Relaxed crystal structures

RbCuBr4 (C2/c), relaxed in r2SCAN+rVV10:
{"group": "C2/c", "cell": {"a": 12.88, "b": 6.026, "c": 9.788, "beta": 102.67}, "sites": [["Cu", "4c", 0.25, 0.25, 0], ["Rb", "4e", 0, 0.2238, 0.25], ["Br", "8f", 0.2691, 0.5443, -0.1494], ["Br", "8f", 0.4327, 0.2275, 0.0708]]}

RbAuBr4 (C2/c), relaxed in r2SCAN+rVV10:
{"group": "C2/c", "cell": {"a": 12.74, "b": 6.069, "c": 10.279, "beta": 100.28}, "sites": [["Au", "4c", 0.25, 0.25, 0], ["Rb", "4e", 0, 0.2398, 0.25], ["Br", "8f", 0.2687, 0.5552, -0.152], ["Br", "8f", 0.4431, 0.2453, 0.0729]]}

RbAuBr3Cl (C2), relaxed in r2SCAN+rVV10:
{"group": "C2", "cell": {"a": 12.687, "b": 5.956, "c": 10.097, "beta": 101.38}, "sites": [["Au", "4c", 0.2433, 0.25, 0.7467], ["Rb", "2a", 0, 0.2367, 0], ["Rb", "2b", 0, 0.7775, 0.5], ["Br", "4c", 0.2635, 0.5635, 0.5953], ["Br", "4c", 0.2253, 0.9359, 0.8991], ["Br", "4c", 0.4374, 0.2396, 0.8193], ["Cl", "4c", 0.0582, 0.2642, 0.6787]]}

RbCuBr3Cl (C2), relaxed in r2SCAN+rVV10:
{"group": "C2", "cell": {"a": 12.914, "b": 5.973, "c": 9.408, "beta": 104.72}, "sites": [["Cu", "4c", 0.2404, 0.25, 0.7458], ["Rb", "2a", 0, 0.2125, 0], ["Rb", "2b", 0, 0.8029, 0.5], ["Br", "4c", 0.2628, 0.5496, 0.5944], ["Br", "4c", 0.2222, 0.9424, 0.8935], ["Br", "4c", 0.4234, 0.2134, 0.8181], ["Cl", "4c", 0.0685, 0.2952, 0.6847]]}

RbAuBr3Cl (Pc), relaxed in r2SCAN+rVV10:
{"group": "Pc", "cell": {"a": 7.293, "b": 5.983, "c": 10.094, "beta": 121.9}, "sites": [["Au", "2a", 0, 0.2491, 0], ["Rb", "2a", 0.508, 0.7417, 0.0045], ["Br", "2a", 0.0462, 0.5611, 0.1735], ["Br", "2a", -0.0428, -0.0628, -0.173], ["Br", "2a", 0.3897, 0.2304, 0.1228], ["Cl", "2a", -0.3714, 0.2642, -0.1161]]}

RbAgBr3Cl (C2), relaxed in r2SCAN+rVV10:
{"group": "C2", "cell": {"a": 13.033, "b": 5.906, "c": 9.815, "beta": 102.68}, "sites": [["Ag", "4c", 0.2425, 0.25, 0.7461], ["Rb", "2a", 0, 0.229, 0], ["Rb", "2b", 0, 0.783, 0.5], ["Br", "4c", 0.2621, 0.572, 0.5903], ["Br", "4c", 0.227, 0.9259, 0.9026], ["Br", "4c", 0.434, 0.2316, 0.8181], ["Cl", "4c", 0.0599, 0.2734, 0.6811]]}

RbAuBr3Cl (P21), relaxed in r2SCAN+rVV10:
{"group": "P2_1", "cell": {"a": 7.298, "b": 5.964, "c": 10.102, "beta": 121.75}, "sites": [["Au", "2a", -0.003, 0.25, 0.7497], ["Rb", "2a", 0.5039, 0.7525, 0.7362], ["Br", "2a", 0.042, 0.5624, 0.9235], ["Br", "2a", -0.0459, -0.0635, 0.5776], ["Br", "2a", 0.385, 0.2342, 0.8708], ["Cl", "2a", -0.3744, 0.2652, 0.6341]]}
